Relaxed point defects in CaGa (I41/amd)

Each is one defect in a periodic cell, named by the atoms that it adds and removes. Nearby atoms may have rearranged, and its site needn't be the most stable one. Unless it was free, the lattice is the bulk crystal's, which may come from another functional.

One Ca vacancy (Ca23Ga24), relaxed in r2SCAN:
47
Lattice="4.2782 -8.5564 0 12.8346 0 0 -23.5302 -6.4173 11.4097" pbc="T T T"
Ga 4.272 -7.478 0.488
Ga 8.545 -3.21 0.74
Ga 8.554 -7.487 0.782
Ga 12.832 -7.472 0.767
Ga 0.027 -3.198 0.78
Ga 4.263 -3.208 0.77
Ca 10.695 -5.321 1.63
Ca 6.414 -1.078 1.641
Ca 2.196 -5.396 1.668
Ca 6.363 -5.392 1.654
Ca -2.085 -1.006 1.663
Ca 2.087 -1.006 1.686
Ca -4.265 -3.19 4.035
Ca -4.185 -7.461 4.075
Ca -0.12 -7.455 4.066
Ca 4.282 -3.234 4.059
Ca -0.032 -3.121 4.082
Ga -2.152 -9.697 4.947
Ga 2.043 -9.591 4.924
Ga -6.353 -5.304 4.943
Ga 2.046 -5.258 4.924
Ga -6.34 -9.682 4.974
Ga -2.138 -5.264 4.97
Ga -8.561 -8.594 5.538
Ga -8.562 -5.83 6.061
Ga -4.26 -5.341 6.449
Ga -4.257 -9.629 6.467
Ga -0.017 -9.585 6.461
Ga -0.028 -5.291 6.452
Ca -6.317 -11.855 7.328
Ca -10.744 -11.751 7.323
Ca -2.124 -11.772 7.314
Ca -10.832 -7.453 7.334
Ca -6.286 -7.474 7.343
Ca -2.145 -7.47 7.325
Ca -8.64 -13.876 9.734
Ca -4.195 -13.969 9.761
Ca -12.832 -13.891 9.805
Ca -17.109 -9.619 9.773
Ca -12.843 -9.63 9.783
Ca -8.541 -9.595 9.848
Ga -6.408 -11.736 10.575
Ga -10.699 -7.516 10.618
Ga -14.99 -11.775 10.652
Ga -10.68 -11.733 10.671
Ga -19.236 -7.494 10.672
Ga -14.968 -7.483 10.679

One Ga vacancy (Ca24Ga23), relaxed in r2SCAN:
47
Lattice="4.2782 -8.5564 0 12.8346 0 0 -23.5302 -6.4173 11.4097" pbc="T T T"
Ga 8.516 -7.494 0.755
Ga 12.876 -7.479 0.751
Ga -0.037 -3.187 0.78
Ga 4.316 -3.231 0.781
Ga 8.555 -3.209 0.779
Ca 10.696 -5.375 1.635
Ca 2.109 -5.301 1.628
Ca 6.451 -5.322 1.635
Ca -2.172 -1.1 1.638
Ca 2.17 -1.119 1.634
Ca 6.421 -1.044 1.636
Ca -4.291 -7.485 4.068
Ca 0.011 -7.481 4.068
Ca -4.282 -3.214 4.083
Ca -0.012 -3.191 4.07
Ca 4.292 -3.221 4.074
Ca 4.278 -7.491 4.195
Ga -6.424 -9.626 4.941
Ga 2.141 -9.62 4.949
Ga 2.149 -5.352 4.942
Ga -2.141 -5.35 4.949
Ga -2.138 -9.62 4.965
Ga -6.429 -5.366 4.951
Ga -4.279 -9.616 6.441
Ga 0.005 -9.624 6.445
Ga -4.28 -5.356 6.445
Ga 0.004 -5.332 6.433
Ga -8.556 -9.634 6.477
Ga -8.556 -5.348 6.478
Ca -10.694 -11.763 7.331
Ca -6.406 -11.769 7.319
Ca -2.147 -11.783 7.33
Ca -10.709 -7.481 7.337
Ca -2.125 -7.471 7.332
Ca -6.416 -7.499 7.351
Ca -12.836 -13.902 9.777
Ca -8.491 -13.885 9.772
Ca -4.344 -13.912 9.775
Ca -12.878 -9.672 9.772
Ca -17.065 -9.586 9.772
Ca -8.562 -9.627 9.757
Ga -10.654 -11.775 10.641
Ga -6.409 -11.707 10.639
Ga -19.292 -7.481 10.643
Ga -10.709 -7.535 10.646
Ga -15.019 -11.8 10.653
Ga -14.92 -7.454 10.653
